Relaxed crystal structures

CaYZn17 (R3m), relaxed in r2SCAN:
{"group": "R3m", "cell": {"a": 8.887, "c": 13.01}, "sites": [["Ca", "3a", 0, 0, 0.0009], ["Y", "3a", 0, 0, 0.3273], ["Zn", "3a", 0, 0, 0.5633], ["Zn", "3a", 0, 0, 0.762], ["Zn", "9b", 0.1637, 0.8363, 0.1505], ["Zn", "9b", 0.1664, 0.8336, 0.4962], ["Zn", "9b", 0.1713, 0.8287, 0.8431], ["Zn", "18c", 0.0002, 0.2954, 0.6634]]}

Y2Zn (Pnma), relaxed in r2SCAN:
{"group": "Pnma", "cell": {"a": 6.85, "b": 5.019, "c": 9.036}, "sites": [["Y", "4c", 0.0149, 0.25, 0.6887], ["Y", "4c", 0.1641, 0.25, 0.0786], ["Zn", "4c", 0.7327, 0.25, 0.0991]]}

Y3Zn (Pnma), relaxed in r2SCAN:
{"group": "Pnma", "cell": {"a": 7.065, "b": 9.933, "c": 6.549}, "sites": [["Y", "4c", 0.0194, 0.25, 0.8713], ["Y", "8d", 0.1872, 0.0543, 0.3206], ["Zn", "4c", 0.9, 0.25, 0.4431]]}

YZn (Cmcm), relaxed in r2SCAN:
{"group": "Cmcm", "cell": {"a": 3.761, "b": 11.31, "c": 4.409}, "sites": [["Y", "4c", 0, 0.1488, 0.25], ["Zn", "4c", 0, 0.432, 0.25]]}

CaYZn4 (Imm2), relaxed in r2SCAN:
{"group": "Imm2", "cell": {"a": 4.448, "b": 7.215, "c": 7.529}, "sites": [["Y", "2a", 0, 0, 0.535], ["Ca", "2b", 0, 0.5, 0.4619], ["Zn", "4d", 0, 0.2087, 0.165], ["Zn", "4d", 0, 0.3044, 0.8335]]}

YZn2 (Fd-3m), relaxed in r2SCAN:
{"group": "Fd-3m", "origin": 2, "cell": {"a": 7.671}, "sites": [["Y", "8a", 0.125, 0.125, 0.125], ["Zn", "16d", 0.5, 0.5, 0.5]]}
